Relaxed surfaces of Gd3NiAlO7 (P63)

Miller indices refer to the conventional cell with roughly a = 8.2 Å, c = 5.1 Å. A slab's termination, or an adsorbate's site, needn't be the most stable one. Unless it was free, the lattice is the bulk crystal's, which may come from another functional.

A (11-20) slab with C added as an adsorbate (4 Al, 1 C, 12 Gd, 4 Ni and 28 O atoms), relaxed in r2SCAN with the first 28 atoms held:
49
Lattice="5.071 0 0 0 14.2641 0 0 0 23.6317" pbc="T T F"
Gd 4.854 1.691 6.654
O 1.315 9.922 6.977
O 0.283 13.673 7.006
Gd 0.036 8.027 7.238
O 2.862 1.123 7.25
O 4.226 3.628 7.287
Gd 0.115 11.681 8.007
O 4.151 6.412 8.245
O 3.978 9.515 8.397
O 3.018 12.467 8.383
Ni 1.657 14.205 8.372
Al 4.805 4.754 8.509
Al 2.238 9.602 8.451
Ni 4.11 14.178 8.535
O 1.458 4.732 8.704
O 0.385 1.521 8.751
O 1.502 8.007 8.794
Gd 2.527 2.697 9.043
O 1.445 10.549 9.703
O 0.412 13.243 9.78
O 2.948 0.592 10.028
O 3.98 4.239 10.005
Gd 2.527 6.249 10.021
Gd 5.062 8.945 10.558
Gd 2.527 12.452 10.574
Gd 5.062 0.884 11.11
O 1.445 2.894 11.126
O 0.412 6.541 11.103
O 2.998 8.172 11.384
O 3.977 10.832 11.446
Gd 5.013 4.388 12.013
O 4.039 13.401 12.341
O 4.01 2.386 12.394
O 2.915 5.539 12.391
Al 2.312 2.224 12.509
Ni 1.601 7.178 12.603
O 1.625 0.626 12.742
Al 4.775 11.808 12.688
Ni 4.217 7.148 12.766
O 0.509 8.886 12.75
O 1.445 11.874 12.754
Gd 2.654 9.713 13.149
O 0.353 5.9 13.844
O 1.748 3.292 13.871
Gd 2.59 13.386 13.949
O 2.844 7.686 14.142
O 3.838 11.487 14.153
Gd 2.361 5.476 14.565
C 2.282 2.969 15.069

A (11-20) slab with C added as an adsorbate (4 Al, 1 C, 12 Gd, 4 Ni and 28 O atoms, net moment 2 μB), relaxed in r2SCAN with the first 28 atoms held:
49
Lattice="5.071 0 0 0 14.2641 0 0 0 23.6317" pbc="T T F"
Gd 4.854 1.691 6.654
O 1.315 9.922 6.977
O 0.283 13.673 7.006
Gd 0.036 8.027 7.238
O 2.862 1.123 7.25
O 4.226 3.628 7.287
Gd 0.115 11.681 8.007
O 4.151 6.412 8.245
O 3.978 9.515 8.397
O 3.018 12.467 8.383
Ni 1.657 14.205 8.372
Al 4.805 4.754 8.509
Al 2.238 9.602 8.451
Ni 4.11 14.178 8.535
O 1.458 4.732 8.704
O 0.385 1.521 8.751
O 1.502 8.007 8.794
Gd 2.527 2.697 9.043
O 1.445 10.549 9.703
O 0.412 13.243 9.78
O 2.948 0.592 10.028
O 3.98 4.239 10.005
Gd 2.527 6.249 10.021
Gd 5.062 8.945 10.558
Gd 2.527 12.452 10.574
Gd 5.062 0.884 11.11
O 1.445 2.894 11.126
O 0.412 6.541 11.103
O 2.996 8.186 11.371
O 3.968 10.825 11.489
Gd 5.028 4.347 12.057
O 4.05 13.38 12.344
O 3.971 2.357 12.424
O 2.915 5.585 12.356
Al 2.251 2.368 12.631
Ni 1.59 7.196 12.576
Al 4.856 11.83 12.591
Ni 4.203 7.155 12.738
O 0.526 8.928 12.748
O 1.51 11.915 12.663
O 1.563 0.733 12.895
Gd 2.6 9.676 13.217
O 1.673 3.477 13.846
O 0.327 5.968 13.838
Gd 2.549 13.426 13.916
O 2.827 7.672 14.111
O 4.256 11.522 14.267
Gd 2.298 5.42 14.472
C 3.227 11.376 15.148

A (11-20) slab with C added as an adsorbate (4 Al, 1 C, 12 Gd, 4 Ni and 28 O atoms), relaxed in r2SCAN with the first 28 atoms held:
49
Lattice="5.071 0 0 0 14.2641 0 0 0 23.6317" pbc="T T F"
Gd 4.854 1.691 6.654
O 1.315 9.922 6.977
O 0.283 13.673 7.006
Gd 0.036 8.027 7.238
O 2.862 1.123 7.25
O 4.226 3.628 7.287
Gd 0.115 11.681 8.007
O 4.151 6.412 8.245
O 3.978 9.515 8.397
O 3.018 12.467 8.383
Ni 1.657 14.205 8.372
Al 4.805 4.754 8.509
Al 2.238 9.602 8.451
Ni 4.11 14.178 8.535
O 1.458 4.732 8.704
O 0.385 1.521 8.751
O 1.502 8.007 8.794
Gd 2.527 2.697 9.043
O 1.445 10.549 9.703
O 0.412 13.243 9.78
O 2.948 0.592 10.028
O 3.98 4.239 10.005
Gd 2.527 6.249 10.021
Gd 5.062 8.945 10.558
Gd 2.527 12.452 10.574
Gd 5.062 0.884 11.11
O 1.445 2.894 11.126
O 0.412 6.541 11.103
O 2.968 8.228 11.328
O 3.968 10.839 11.44
Gd 5.033 4.333 12.012
O 4.025 13.397 12.335
O 3.977 2.381 12.404
O 2.938 5.631 12.352
Al 2.256 2.388 12.643
Ni 1.614 7.2 12.586
Ni 4.174 7.208 12.686
Al 4.76 11.8 12.681
O 1.43 11.89 12.732
O 0.485 8.9 12.754
O 1.603 0.737 12.9
Gd 2.639 9.71 13.138
O 1.689 3.574 13.792
O 0.211 6.012 13.911
Gd 2.559 13.366 13.903
O 2.817 7.692 14.097
O 3.837 11.485 14.152
Gd 2.503 5.412 14.609
C 0.037 5.64 15.155

A (11-20) slab with H2O added as an adsorbate (4 Al, 12 Gd, 2 H, 4 Ni and 29 O atoms), relaxed in r2SCAN with the first 28 atoms held:
51
Lattice="5.071 0 0 0 14.2641 0 0 0 23.6317" pbc="T T F"
Gd 4.854 1.691 6.654
O 1.315 9.922 6.977
O 0.283 13.673 7.006
Gd 0.036 8.027 7.238
O 2.862 1.123 7.25
O 4.226 3.628 7.287
Gd 0.115 11.681 8.007
O 4.151 6.412 8.245
O 3.978 9.515 8.397
O 3.018 12.467 8.383
Ni 1.657 14.205 8.372
Al 4.805 4.754 8.509
Al 2.238 9.602 8.451
Ni 4.11 14.178 8.535
O 1.458 4.732 8.704
O 0.385 1.521 8.751
O 1.502 8.007 8.794
Gd 2.527 2.697 9.043
O 1.445 10.549 9.703
O 0.412 13.243 9.78
O 2.948 0.592 10.028
O 3.98 4.239 10.005
Gd 2.527 6.249 10.021
Gd 5.062 8.945 10.558
Gd 2.527 12.452 10.574
Gd 5.062 0.884 11.11
O 1.445 2.894 11.126
O 0.412 6.541 11.103
O 2.985 8.201 11.367
O 3.993 10.832 11.412
Gd 5.034 4.392 12.062
O 4.067 13.376 12.26
O 2.919 5.603 12.362
O 3.954 2.372 12.525
Ni 1.583 7.236 12.582
Al 4.832 11.788 12.637
Al 2.211 2.38 12.651
O 0.5 8.938 12.744
O 1.494 11.9 12.718
Ni 4.197 7.191 12.754
O 1.552 0.735 12.966
Gd 2.667 9.746 13.125
O 1.61 3.518 13.825
O 0.319 6.004 13.848
H 4.173 1.608 14.012
Gd 2.758 13.411 13.953
O 2.815 7.717 14.117
O 3.911 11.485 14.121
H 0.231 0.7 14.191
Gd 2.293 5.458 14.465
O 4.42 0.845 14.624

A (11-20) slab (4 Al, 12 Gd, 4 Ni and 28 O atoms), relaxed in r2SCAN with the first 28 atoms held:
48
Lattice="5.071 0 0 0 14.2641 0 0 0 23.6317" pbc="T T F"
Gd 4.854 1.691 6.654
O 1.315 9.922 6.977
O 0.283 13.673 7.006
Gd 0.036 8.027 7.238
O 2.862 1.123 7.25
O 4.226 3.628 7.287
Gd 0.115 11.681 8.007
O 4.151 6.412 8.245
O 3.978 9.515 8.397
O 3.018 12.467 8.383
Ni 1.657 14.205 8.372
Al 4.805 4.754 8.509
Al 2.238 9.602 8.451
Ni 4.11 14.178 8.535
O 1.458 4.732 8.704
O 0.385 1.521 8.751
O 1.502 8.007 8.794
Gd 2.527 2.697 9.043
O 1.445 10.549 9.703
O 0.412 13.243 9.78
O 2.948 0.592 10.028
O 3.98 4.239 10.005
Gd 2.527 6.249 10.021
Gd 5.062 8.945 10.558
Gd 2.527 12.452 10.574
Gd 5.062 0.884 11.11
O 1.445 2.894 11.126
O 0.412 6.541 11.103
O 2.988 8.194 11.374
O 3.97 10.832 11.438
Gd 5.035 4.346 12.047
O 4.034 13.382 12.332
O 3.981 2.364 12.423
O 2.913 5.593 12.352
Al 2.26 2.349 12.628
Ni 1.582 7.208 12.587
Ni 4.202 7.159 12.748
Al 4.773 11.786 12.679
O 1.443 11.876 12.732
O 0.502 8.924 12.75
O 1.606 0.697 12.869
Gd 2.658 9.698 13.139
O 0.325 5.961 13.846
O 1.691 3.459 13.852
Gd 2.571 13.352 13.894
O 2.825 7.692 14.122
O 3.858 11.479 14.161
Gd 2.31 5.416 14.452
